Relaxed structures from a DFT study of an N dangling bond (backed by two Si) near the interface of Si3N4 on the polar faces of GaN

They can include metastable forms and reference structures, such as a clean host or a free molecule. Learned potentials proposed many of the starting structures, and made any amorphous part.

A reaction's end (Ga75H21N146Si50), relaxed in r2SCAN:
292
Lattice="11.4786 0 0 -0.4415 11.4701 0 -0.2932 -0.2245 23.9293" pbc="T T T"
H 7.318 10.303 0.062
N 0.006 6.615 0.545
N 9.16 4.384 0.682
N 3.784 2.712 0.823
N 0.705 3.525 0.805
N 6.093 4.977 0.768
N 2.118 8.862 0.844
N 4.273 11.092 0.774
N 1.625 0.436 0.862
N 6.927 1.978 0.874
N 3.013 5.769 0.867
N 8.268 7.35 0.932
N 5.216 8.071 0.897
N 10.472 9.641 0.854
N 10.019 1.203 0.972
N 7.378 10.387 1.066
Ga 3.329 0.894 1.447
Ga 8.641 2.509 1.381
Ga 5.626 3.176 1.432
Ga 10.921 4.855 1.417
Ga 4.71 6.254 1.417
Ga 1.748 7.029 1.375
Ga 10.102 7.824 1.36
Ga 0.787 10.184 1.411
Ga 6.495 0.268 1.468
Ga 0.363 1.669 1.459
Ga 2.529 4.075 1.454
Ga 7.816 5.553 1.456
Ga 3.876 9.343 1.489
Ga 6.947 8.596 1.573
Ga 9.16 10.888 1.563
N 10.935 4.816 3.342
N 10.076 7.831 3.329
N 6.5 0.184 3.431
N 3.437 0.94 3.405
N 0.327 1.734 3.415
N 8.737 2.514 3.374
N 5.602 3.261 3.393
N 2.526 3.993 3.402
N 7.843 5.542 3.381
N 4.778 6.308 3.387
N 1.661 7.083 3.36
N 3.875 9.359 3.413
N 0.777 10.117 3.388
N 6.962 8.597 3.48
N 9.173 10.893 3.474
Ga 1.655 0.439 4.023
Ga 6.956 1.991 3.998
Ga 3.855 2.728 4.038
Ga 0.771 3.507 4.03
Ga 9.177 4.274 4.019
Ga 6.069 5.026 4.029
Ga 2.991 5.795 3.984
Ga -0.082 6.585 4.023
Ga 8.318 7.325 4.027
Ga 2.092 8.855 4.03
Ga 10.514 9.611 4.044
Ga 10.05 1.236 4.053
Ga 5.189 8.073 4.064
Ga 7.391 10.402 4.077
Ga 4.307 11.152 4.065
N 2.999 5.794 5.95
N 1.666 0.446 5.99
N 10.068 1.219 6.007
N 6.972 1.979 5.965
N 3.871 2.735 5.989
N 0.786 3.507 5.979
N 9.194 4.277 5.964
N 6.092 5.028 5.97
N -0.087 6.571 5.971
N 8.321 7.338 5.969
N 5.2 8.087 5.998
N 2.109 8.867 5.979
N 10.515 9.629 5.988
N 7.416 10.402 6.013
N 4.313 11.153 6.01
Ga 6.525 0.203 6.627
Ga 3.423 0.959 6.64
Ga 0.36 1.725 6.647
Ga 8.733 2.491 6.606
Ga 5.643 3.241 6.604
Ga 2.554 4.018 6.615
Ga 10.96 4.784 6.613
Ga 7.859 5.55 6.579
Ga 4.759 6.292 6.605
Ga 1.692 7.076 6.596
Ga 10.082 7.86 6.623
Ga 6.977 8.608 6.598
Ga 3.873 9.364 6.62
Ga 0.795 10.14 6.649
Ga 9.192 10.899 6.632
N 7.866 5.562 8.512
N 1.707 7.08 8.537
N 6.986 8.616 8.536
N 6.53 0.189 8.582
N 3.433 0.962 8.593
N 0.381 1.722 8.616
N 8.744 2.494 8.556
N 5.65 3.235 8.553
N 2.566 4.013 8.57
N 10.983 4.785 8.56
N 4.776 6.284 8.55
N 10.099 7.893 8.568
N 3.883 9.351 8.557
N 0.81 10.143 8.614
N 9.204 10.901 8.589
Ga 9.193 4.299 9.134
Ga -0.06 6.594 9.148
Ga 8.325 7.346 9.134
Ga 5.223 8.076 9.146
Ga 10.075 1.222 9.201
Ga 6.977 1.976 9.194
Ga 3.885 2.746 9.228
Ga 6.116 5.014 9.162
Ga 3.004 5.795 9.202
Ga 2.129 8.848 9.225
Ga 7.431 10.39 9.193
Ga 4.303 11.134 9.189
Ga 1.698 0.439 9.3
Ga 0.824 3.509 9.254
Ga 10.537 9.672 9.293
N 8.349 7.372 11.045
N 10.062 1.24 11.138
N 9.197 4.343 11.054
N 6.143 4.982 11.11
N 3.01 5.797 11.144
N -0.054 6.63 11.064
N 5.251 8.045 11.078
N 4.273 11.088 11.123
N 6.989 1.957 11.157
N 3.894 2.752 11.18
N 0.83 3.524 11.249
N 2.154 8.82 11.175
N 7.431 10.389 11.156
N 1.718 0.427 11.285
N 10.558 9.738 11.321
Ga 6.478 0.149 11.709
Ga 8.77 2.564 11.684
Ga 10.961 4.863 11.652
Ga 7.87 5.62 11.722
Ga 4.801 6.252 11.7
Ga 10.098 7.893 11.733
Ga 7.004 8.585 11.703
Ga 5.669 3.215 11.773
Ga 1.682 7.043 11.815
Ga 3.936 9.276 11.754
Ga 3.494 0.961 11.876
Ga 0.346 1.71 11.857
Ga 2.608 4.051 11.925
Ga 9.128 10.995 11.864
Ga 0.939 10.092 11.997
H 0.182 1.537 13.395
N 6.118 -0.018 13.539
H 3.804 1.13 13.451
N 8.943 2.955 13.531
N 10.806 5.191 13.584
N 8.096 5.777 13.637
N 5.041 6.105 13.588
N 10.022 7.811 13.629
N 7.011 8.287 13.592
N 1.426 7.106 13.739
N 4.094 8.665 13.739
N 2.976 4.286 13.792
N 9.04 -0.016 13.908
N 5.603 3.135 13.855
N 1.64 9.789 13.911
H 0.003 4.529 13.994
H 6.578 3.382 14.065
Si 9.16 4.567 14.076
Si 8.425 7.419 14.146
H 4.286 9.606 14.119
Si 5.528 7.607 14.19
Si 4.586 4.654 14.34
Si -0.195 6.825 14.259
H 0.487 2.687 14.42
H 9.35 10.957 14.443
Si 2.424 8.308 14.468
Si 5.621 1.324 14.555
Si 6.98 11.162 14.602
Si 8.851 1.706 14.674
N 0.593 3.396 15.151
Si 0.978 10.589 15.187
N 7.281 1.365 15.257
Si 2.214 3.914 15.265
N 1.599 0.801 15.414
N 10.742 10.629 15.56
N 9.22 4.31 15.743
N 10.137 1.826 15.839
N 3.418 2.754 15.832
N 4.691 0.461 15.887
N 5.725 7.647 15.9
N 8.497 7.858 15.852
N 6.619 10.172 15.92
N -0.359 6.772 16.007
Si -0.036 0.802 16.133
N 4.752 4.854 16.064
Si 3.068 1.186 16.24
Si 10.64 3.448 16.15
N 2.839 8.023 16.162
H 9.07 5.105 16.35
N 1.989 5.248 16.409
Si 7.067 8.587 16.438
N 1.338 10.033 16.84
Si 9.839 7.579 16.882
Si 4.412 7.934 16.897
Si 5.301 10.871 16.908
H 6.471 2.052 17.033
Si 4.602 3.36 16.952
Si 0.53 5.745 17.15
Si 3.497 5.409 17.191
Si -0.325 10.194 17.194
N 4.271 9.585 17.511
N 11.09 4.202 17.593
Si 2.538 9.167 17.58
N 5.756 2.378 17.69
N -0.078 0.337 17.837
H 6.836 6.059 17.824
N 2.622 1.372 17.878
N 10.366 8.921 17.89
N 9.424 6.442 18.083
N 4.104 6.71 18.102
N 7.107 8.774 18.147
N 6.876 0.134 18.15
N 3.58 4.02 18.18
H 2.118 0.619 18.319
H 8.708 2.183 18.493
N 0.626 6.737 18.589
Si 7.947 6.016 18.787
Si 7.404 10.377 18.849
Si 2.753 2.748 18.887
N 9.586 2.208 19.009
Si 10.055 3.91 19.008
Si 5.939 1.299 19.139
Si 10.405 0.702 19.164
N 8.367 4.451 19.337
N 2.121 8.854 19.315
Si 10.585 6.516 19.377
N 9.037 10.699 19.357
Si 10.151 9.315 19.594
Si 6.547 8.157 19.728
Si 4.31 6.307 19.829
N 5.035 -0.066 19.942
N 1.406 3.089 19.912
Si 1.623 7.278 19.935
N 3.891 2.273 20.062
N 10.944 4.963 20.059
N 5.442 4.919 20.176
N 7.522 6.873 20.242
N 2.596 5.887 20.278
N 9.913 7.798 20.299
N 4.938 7.957 20.271
N 6.722 9.788 20.32
N 2.196 0.33 20.444
N 6.438 2.501 20.355
Si 7.113 4.079 20.429
Si 1.161 4.673 20.598
N -0.001 9.916 20.569
Si 1.752 10.078 20.558
Si 4.918 3.368 20.749
Si 3.825 0.726 20.779
N 11.067 1.054 20.777
Si 4.844 9.764 20.81
Si 1.2 1.642 20.922
H -0.372 10.725 21.069
Si 8.71 7.391 21.475
H 0.157 8.214 21.525
N 0.701 7.352 21.559
N 3.176 9.9 21.655
Si 9.694 1.403 21.765
Si 7.35 10.167 21.926
N 8.648 0.207 22.107
N 7.335 4.328 22.175
N 0.757 4.791 22.312
N 9.546 6.004 22.349
N 8.203 8.735 22.347
N 4.488 3.638 22.395
N 5.58 10.187 22.403
N 4.084 0.946 22.46
N 1.654 2.263 22.476
N 10.072 2.967 22.455
H 5.451 6.124 22.575
Si -0.169 6.212 22.649
Si 8.927 4.384 22.841
Si 5.752 4.726 22.946
Si 3.409 2.397 23.028
Si 0.363 3.293 23.008
Si 4.087 10.842 22.953
H 4.974 7.902 23.807
H 1.875 8.641 23.751
H 10.037 9.455 23.768
H 9.609 0.805 23.901
H 7.924 7.304 23.851

A reaction's end (Ga75H21N146Si50), relaxed in HSE06:
292
Lattice="11.4786 0 0 -0.4415 11.4701 0 -0.2932 -0.2245 23.9293" pbc="T T T"
H 7.247 10.299 0.022
N 10.162 1.232 0.444
N 0.03 6.63 0.537
N 9.185 4.406 0.682
N 6.995 1.965 0.815
N 3.84 2.714 0.835
N 0.763 3.567 0.832
N 6.133 4.981 0.76
N 2.167 8.858 0.836
N 10.539 9.636 0.79
N 4.305 11.088 0.774
N 1.687 0.433 0.859
N 3.057 5.777 0.883
N 8.307 7.358 0.927
N 5.266 8.079 0.899
N 7.419 10.402 1.009
Ga 8.74 2.5 1.252
Ga 9.232 10.972 1.319
Ga 6.531 0.27 1.448
Ga 0.404 1.682 1.359
Ga 5.692 3.173 1.408
Ga 10.953 4.875 1.412
Ga 4.754 6.261 1.416
Ga 1.781 7.03 1.366
Ga 10.136 7.84 1.35
Ga 0.841 10.183 1.394
Ga 3.377 0.902 1.452
Ga 2.583 4.083 1.464
Ga 7.847 5.562 1.455
Ga 3.918 9.338 1.493
Ga 7.001 8.615 1.562
N 0.355 1.743 3.337
N 8.799 2.505 3.27
N 10.968 4.833 3.335
N 10.107 7.846 3.313
N 9.22 10.938 3.299
N 6.534 0.195 3.402
N 3.477 0.948 3.404
N 5.654 3.261 3.369
N 2.57 4 3.407
N 7.876 5.55 3.377
N 4.817 6.317 3.386
N 1.691 7.09 3.352
N 3.91 9.364 3.412
N 0.815 10.123 3.366
N 7.004 8.612 3.465
Ga 1.683 0.452 3.984
Ga 10.092 1.237 3.992
Ga 7.013 1.996 3.955
Ga 3.902 2.734 4.027
Ga 0.802 3.51 3.997
Ga 9.212 4.268 3.98
Ga 6.103 5.029 4.02
Ga 3.024 5.806 3.978
Ga -0.052 6.601 4.016
Ga 8.352 7.334 4.017
Ga 2.122 8.861 4.022
Ga 10.53 9.647 3.977
Ga 7.456 10.427 4.008
Ga 5.23 8.083 4.058
Ga 4.345 11.157 4.056
N 7.008 1.986 5.929
N 9.215 4.274 5.932
N 3.022 5.804 5.945
N 10.528 9.646 5.937
N 1.688 0.457 5.959
N 10.093 1.223 5.956
N 3.902 2.742 5.977
N 0.809 3.51 5.953
N 6.116 5.032 5.961
N -0.066 6.582 5.962
N 8.343 7.343 5.958
N 5.227 8.095 5.992
N 2.131 8.874 5.97
N 7.454 10.413 5.96
N 4.343 11.158 5.999
Ga 6.56 0.208 6.598
Ga 3.446 0.964 6.62
Ga 0.38 1.731 6.621
Ga 8.763 2.492 6.584
Ga 5.674 3.243 6.59
Ga 2.577 4.023 6.597
Ga 10.979 4.788 6.59
Ga 7.885 5.552 6.564
Ga 4.784 6.298 6.598
Ga 1.712 7.084 6.592
Ga 10.103 7.877 6.601
Ga 7.004 8.624 6.577
Ga 3.895 9.37 6.612
Ga 0.809 10.15 6.618
Ga 9.216 10.911 6.61
N 8.759 2.496 8.537
N 5.667 3.236 8.542
N 10.992 4.79 8.542
N 7.88 5.564 8.501
N 4.788 6.287 8.546
N 1.717 7.086 8.535
N 6.997 8.626 8.521
N 6.548 0.193 8.56
N 3.447 0.965 8.576
N 0.389 1.727 8.594
N 2.578 4.018 8.556
N 10.109 7.902 8.551
N 3.892 9.355 8.552
N 0.816 10.146 8.589
N 9.214 10.908 8.571
Ga 9.205 4.299 9.128
Ga -0.054 6.6 9.138
Ga 8.334 7.353 9.121
Ga 5.234 8.08 9.14
Ga 10.086 1.227 9.192
Ga 6.993 1.978 9.187
Ga 3.897 2.749 9.214
Ga 0.834 3.514 9.238
Ga 6.128 5.016 9.156
Ga 3.013 5.799 9.198
Ga 2.133 8.858 9.22
Ga 7.443 10.396 9.188
Ga 4.32 11.139 9.176
Ga 1.707 0.441 9.278
Ga 10.546 9.678 9.283
N 8.344 7.374 11.036
N 10.063 1.241 11.133
N 9.199 4.338 11.052
N 6.142 4.981 11.108
N 3.006 5.801 11.145
N -0.06 6.632 11.058
N 5.246 8.042 11.078
N 4.281 11.088 11.112
N 6.993 1.96 11.155
N 3.896 2.755 11.169
N 0.83 3.527 11.234
N 2.145 8.83 11.178
N 7.429 10.392 11.159
N 1.717 0.424 11.258
N 10.553 9.739 11.317
Ga 6.476 0.156 11.717
Ga 8.774 2.562 11.697
Ga 10.961 4.865 11.651
Ga 7.872 5.619 11.715
Ga 4.798 6.247 11.706
Ga 10.09 7.893 11.732
Ga 6.998 8.583 11.705
Ga 3.931 9.277 11.746
Ga 0.354 1.711 11.843
Ga 5.666 3.214 11.773
Ga 1.674 7.05 11.816
Ga 3.49 0.959 11.858
Ga 2.606 4.051 11.921
Ga 9.128 10.999 11.862
Ga 0.929 10.102 12.005
H 3.742 1.11 13.442
H 0.215 1.518 13.387
N 8.947 2.947 13.549
N 6.109 0.009 13.551
N 10.798 5.193 13.585
N 8.086 5.767 13.63
N 5.016 6.088 13.603
N 9.993 7.809 13.629
N 6.981 8.269 13.594
N 1.396 7.127 13.739
N 4.056 8.669 13.741
N 2.949 4.272 13.799
N 9.026 -0.004 13.939
N 5.576 3.124 13.872
H -0.015 4.53 14.007
N 1.565 9.81 13.959
H 6.545 3.377 14.09
Si 9.157 4.567 14.077
Si 8.398 7.407 14.15
H 4.264 9.602 14.125
Si 5.493 7.597 14.193
Si -0.222 6.83 14.263
Si 4.552 4.638 14.36
H 0.457 2.652 14.463
Si 2.381 8.333 14.48
H 9.323 10.972 14.487
Si 5.609 1.333 14.585
Si 6.961 11.178 14.622
Si 8.842 1.713 14.713
N 0.557 3.395 15.157
N 7.263 1.372 15.287
Si 2.178 3.907 15.271
Si 0.899 10.593 15.254
N 1.526 0.799 15.509
N 9.209 4.32 15.743
N 10.676 10.644 15.677
N 3.369 2.738 15.847
N 4.661 0.463 15.903
N 10.107 1.833 15.907
N 5.692 7.643 15.904
N 8.466 7.85 15.856
N 6.589 10.17 15.925
N -0.392 6.78 16.012
N 4.701 4.826 16.09
Si 10.618 3.456 16.171
N 2.805 8.037 16.169
Si -0.094 0.801 16.281
Si 3.025 1.176 16.279
H 9.048 5.106 16.356
N 1.948 5.25 16.403
Si 7.036 8.583 16.436
Si 9.804 7.577 16.896
Si 4.377 7.924 16.899
N 1.289 10.022 16.894
Si 5.273 10.862 16.916
Si 4.532 3.336 16.984
H 6.411 2.045 17.065
Si 3.443 5.39 17.204
Si 0.491 5.747 17.153
Si -0.362 10.194 17.297
N 4.246 9.574 17.52
N 11.069 4.21 17.612
Si 2.512 9.159 17.596
N 5.685 2.349 17.718
H 6.812 6.047 17.843
N 2.592 1.353 17.925
N 10.303 8.909 17.934
N -0.141 0.31 18.002
N 9.401 6.427 18.09
N 4.062 6.695 18.1
N 7.083 8.765 18.15
N 6.844 0.116 18.172
N 3.499 3.999 18.204
H 2.046 0.612 18.336
N 0.604 6.744 18.585
H 8.741 2.14 18.683
Si 7.931 5.988 18.797
Si 2.677 2.724 18.939
Si 7.368 10.358 18.875
Si 10.064 3.887 19.049
N 9.655 2.205 19.119
Si 5.901 1.274 19.151
N 8.358 4.424 19.339
N 2.112 8.842 19.33
Si 10.368 0.681 19.418
Si 10.569 6.51 19.374
N 8.979 10.67 19.494
Si 10.109 9.294 19.634
Si 6.504 8.121 19.715
Si 4.278 6.274 19.821
Si 1.604 7.262 19.933
N 4.981 -0.072 19.952
N 1.306 3.027 19.967
N 3.822 2.286 20.117
N 10.934 4.975 20.074
N 5.428 4.9 20.176
N 7.499 6.856 20.247
N 2.565 5.858 20.268
N 9.897 7.771 20.316
N 4.897 7.922 20.266
N 6.642 9.75 20.314
N 6.401 2.477 20.361
Si 7.112 4.043 20.436
N 2.142 0.316 20.502
Si 1.129 4.655 20.61
N -0.024 9.887 20.581
Si 1.721 10.06 20.571
Si 3.776 0.726 20.799
Si 4.899 3.36 20.755
Si 4.785 9.736 20.798
N 10.994 0.932 21.136
Si 1.134 1.598 21.051
H -0.381 10.699 21.097
N 0.696 7.358 21.545
Si 8.693 7.369 21.467
H 0.15 8.217 21.494
N 3.143 9.885 21.664
Si 7.265 10.088 21.912
N 8.374 0.274 22.151
N 7.365 4.298 22.173
N 0.775 4.826 22.319
N 8.2 8.737 22.32
N 4.52 3.627 22.412
N 9.546 6.022 22.358
N 5.533 10.144 22.397
H 7.571 0.817 22.485
N 4.075 0.934 22.474
Si 9.81 1.253 22.504
N 1.678 2.299 22.536
N 10.123 3.028 22.523
H 5.49 6.113 22.562
Si -0.167 6.231 22.64
Si 8.971 4.392 22.836
Si 5.788 4.716 22.938
Si 3.429 2.401 23.043
Si 0.381 3.349 23.04
Si 4.056 10.824 22.953
H 1.929 8.636 23.746
H 10.177 9.396 23.7
H 7.964 7.292 23.848
H 5.013 7.908 23.811

A reaction's end (Ga75H21N146Si50), relaxed in HSE06:
292
Lattice="11.4786 0 0 -0.4415 11.4701 0 -0.2932 -0.2245 23.9293" pbc="T T T"
H 7.247 10.355 0.03
N 10.153 1.255 0.514
N 0.023 6.63 0.532
N 9.178 4.399 0.684
N 6.982 1.969 0.808
N 3.829 2.717 0.829
N 0.759 3.566 0.826
N 6.128 4.984 0.751
N 2.156 8.864 0.831
N 10.525 9.646 0.783
N 4.297 11.094 0.781
N 1.678 0.438 0.865
N 3.051 5.782 0.881
N 8.3 7.363 0.917
N 5.259 8.087 0.893
N 7.407 10.411 1.024
Ga 8.825 2.514 1.273
Ga 10.126 7.847 1.336
Ga 9.225 10.989 1.311
Ga 0.398 1.687 1.372
Ga 5.626 3.231 1.422
Ga 10.956 4.883 1.402
Ga 7.848 5.573 1.441
Ga 4.746 6.276 1.406
Ga 1.77 7.035 1.356
Ga 0.826 10.187 1.388
Ga 6.493 0.206 1.481
Ga 3.364 0.904 1.452
Ga 2.562 4.09 1.454
Ga 3.903 9.335 1.491
Ga 6.998 8.615 1.551
N 8.771 2.505 3.259
N 10.961 4.832 3.329
N 1.686 7.092 3.347
N 10.102 7.849 3.306
N 9.212 10.939 3.305
N 6.527 0.214 3.401
N 3.471 0.951 3.404
N 0.349 1.748 3.351
N 5.657 3.255 3.353
N 2.567 4.003 3.401
N 7.87 5.553 3.367
N 4.813 6.318 3.379
N 3.905 9.368 3.411
N 0.808 10.125 3.364
N 6.996 8.618 3.46
Ga 1.674 0.453 3.987
Ga 10.086 1.234 3.991
Ga 7.006 2.002 3.989
Ga 3.89 2.735 4.028
Ga 0.799 3.515 3.999
Ga 9.205 4.276 3.975
Ga 6.103 5.039 4.015
Ga 3.019 5.81 3.973
Ga -0.059 6.604 4.01
Ga 8.348 7.34 4.01
Ga 2.114 8.863 4.02
Ga 10.524 9.647 3.976
Ga 7.457 10.427 4.01
Ga 5.226 8.086 4.056
Ga 4.33 11.159 4.062
N 7.002 1.989 5.939
N 9.211 4.274 5.925
N 3.019 5.806 5.94
N 10.524 9.648 5.936
N 1.685 0.458 5.96
N 10.086 1.226 5.953
N 3.901 2.744 5.974
N 0.806 3.513 5.953
N 6.112 5.03 5.954
N -0.07 6.583 5.958
N 8.339 7.344 5.952
N 5.223 8.095 5.989
N 2.127 8.875 5.968
N 7.447 10.416 5.958
N 4.341 11.16 5.999
Ga 6.555 0.206 6.608
Ga 3.442 0.966 6.623
Ga 0.376 1.733 6.621
Ga 8.763 2.495 6.591
Ga 5.667 3.248 6.599
Ga 2.574 4.026 6.599
Ga 10.976 4.79 6.589
Ga 7.881 5.554 6.562
Ga 4.78 6.299 6.597
Ga 1.709 7.084 6.591
Ga 10.1 7.878 6.6
Ga 7.001 8.624 6.577
Ga 3.891 9.369 6.613
Ga 0.805 10.15 6.62
Ga 9.212 10.912 6.61
N 8.757 2.497 8.538
N 5.665 3.237 8.544
N 10.99 4.79 8.539
N 7.878 5.563 8.497
N 4.788 6.286 8.543
N 1.716 7.086 8.532
N 10.107 7.902 8.549
N 6.996 8.626 8.519
N 6.547 0.193 8.563
N 3.446 0.965 8.575
N 0.387 1.727 8.592
N 2.577 4.018 8.555
N 3.891 9.355 8.55
N 0.814 10.145 8.589
N 9.212 10.908 8.569
Ga 9.204 4.301 9.13
Ga -0.055 6.599 9.139
Ga 8.333 7.352 9.122
Ga 5.233 8.08 9.142
Ga 10.085 1.226 9.195
Ga 6.991 1.978 9.192
Ga 3.895 2.749 9.219
Ga 0.833 3.514 9.239
Ga 6.127 5.017 9.161
Ga 3.013 5.799 9.2
Ga 2.132 8.857 9.222
Ga 7.443 10.395 9.193
Ga 4.317 11.138 9.181
Ga 1.704 0.439 9.28
Ga 10.544 9.677 9.286
N 8.345 7.372 11.035
N 10.063 1.24 11.133
N 9.2 4.337 11.052
N 6.144 4.979 11.109
N 3.008 5.8 11.145
N -0.058 6.631 11.057
N 5.248 8.041 11.077
N 4.282 11.087 11.115
N 6.994 1.959 11.155
N 3.897 2.753 11.171
N 0.832 3.526 11.233
N 2.147 8.829 11.177
N 7.43 10.391 11.16
N 1.716 0.421 11.255
N 10.554 9.738 11.316
Ga 6.477 0.154 11.721
Ga 8.775 2.561 11.698
Ga 10.963 4.864 11.654
Ga 7.874 5.619 11.72
Ga 4.8 6.246 11.711
Ga 10.092 7.891 11.735
Ga 7 8.581 11.707
Ga 0.355 1.709 11.844
Ga 5.667 3.212 11.778
Ga 1.676 7.049 11.818
Ga 3.933 9.275 11.752
Ga 3.487 0.957 11.862
Ga 2.608 4.05 11.926
Ga 9.129 10.998 11.869
Ga 0.931 10.1 12.009
H 3.723 1.101 13.442
H 0.217 1.515 13.386
N 8.95 2.944 13.548
N 6.116 0.011 13.555
N 10.803 5.19 13.585
N 8.091 5.765 13.633
N 5.024 6.087 13.604
N 9.998 7.806 13.63
N 6.987 8.267 13.594
N 1.401 7.124 13.739
N 4.062 8.667 13.741
N 2.958 4.272 13.801
N 9.035 -0.01 13.937
N 5.585 3.12 13.873
H -0.009 4.527 14.009
N 1.572 9.806 13.956
H 6.555 3.375 14.087
Si 9.162 4.564 14.079
H 4.268 9.599 14.129
Si 8.404 7.407 14.155
Si 5.501 7.597 14.198
Si -0.216 6.827 14.266
Si 4.561 4.636 14.363
H 0.47 2.649 14.465
Si 2.387 8.329 14.483
H 9.333 10.969 14.488
Si 5.626 1.333 14.597
Si 6.97 11.173 14.627
Si 8.854 1.71 14.713
N 0.568 3.396 15.155
N 7.277 1.368 15.292
Si 2.189 3.906 15.276
Si 0.908 10.59 15.253
N 1.538 0.796 15.506
N 9.217 4.314 15.743
N 10.686 10.64 15.672
N 3.381 2.737 15.847
N 4.673 0.463 15.905
N 10.121 1.83 15.898
N 5.7 7.642 15.907
N 8.473 7.849 15.859
N 6.597 10.166 15.929
N -0.384 6.775 16.012
N 4.713 4.824 16.091
Si 10.629 3.453 16.17
N 2.813 8.032 16.17
Si -0.083 0.795 16.28
Si 3.035 1.174 16.279
H 9.058 5.1 16.358
N 1.959 5.247 16.41
Si 7.044 8.581 16.448
Si 9.813 7.574 16.899
Si 4.384 7.923 16.903
N 1.297 10.017 16.889
Si 5.283 10.859 16.924
Si 4.547 3.332 16.986
H 6.425 2.038 17.072
Si 3.456 5.387 17.209
Si 0.498 5.743 17.157
Si -0.355 10.19 17.296
N 4.25 9.572 17.52
N 11.077 4.209 17.609
Si 2.517 9.157 17.598
N 5.697 2.343 17.723
H 6.822 6.025 17.817
N 2.606 1.352 17.924
N 10.318 8.9 17.935
N -0.125 0.309 17.993
N 9.406 6.421 18.087
N 4.073 6.693 18.103
N 6.852 0.109 18.178
N 3.518 3.996 18.207
N 7.084 8.761 18.161
H 2.056 0.614 18.334
H 8.752 2.136 18.627
N 0.604 6.738 18.59
Si 7.932 5.978 18.783
Si 2.691 2.724 18.939
Si 7.376 10.353 18.893
Si 10.066 3.881 19.044
N 9.655 2.201 19.085
Si 5.917 1.263 19.16
N 8.361 4.417 19.336
N 2.113 8.839 19.33
Si 10.377 0.684 19.41
Si 10.566 6.509 19.379
N 8.993 10.667 19.462
Si 10.109 9.291 19.636
Si 6.515 8.12 19.733
Si 4.283 6.279 19.827
Si 1.605 7.26 19.933
N 4.997 -0.077 19.965
N 1.321 3.036 19.956
N 3.821 2.282 20.131
N 10.934 4.969 20.072
N 5.429 4.899 20.192
N 7.496 6.831 20.233
N 2.57 5.86 20.271
N 9.883 7.768 20.322
N 4.904 7.919 20.276
N 6.662 9.744 20.338
N 6.402 2.477 20.362
Si 7.116 4.038 20.433
N 2.155 0.314 20.498
Si 1.131 4.653 20.606
N -0.024 9.884 20.585
Si 1.72 10.059 20.57
Si 3.786 0.717 20.803
Si 4.904 3.353 20.755
Si 4.81 9.729 20.818
Si 1.137 1.599 21.027
N 11.011 0.955 21.09
H -0.383 10.709 21.085
N 0.69 7.349 21.544
Si 8.674 7.342 21.473
H 0.144 8.209 21.495
N 3.138 9.882 21.667
Si 7.309 10.106 21.951
N 8.525 0.111 22.225
N 7.36 4.284 22.18
N 0.771 4.811 22.317
N 4.528 3.617 22.42
N 9.547 5.991 22.353
N 8.127 8.647 22.361
N 5.527 10.118 22.42
N 4.088 0.932 22.485
Si 9.758 1.176 22.477
N 1.674 2.29 22.527
N 10.114 2.993 22.533
H 5.486 6.13 22.562
Si -0.174 6.215 22.627
Si 8.978 4.364 22.825
Si 5.783 4.731 22.918
Si 4.055 10.807 22.945
Si 3.412 2.398 23.029
Si 0.36 3.327 23.026
H 6.656 1.67 23.717
H 1.919 8.642 23.74
H 10.155 9.414 23.693
H 7.955 7.346 23.837
H 5.012 7.931 23.805
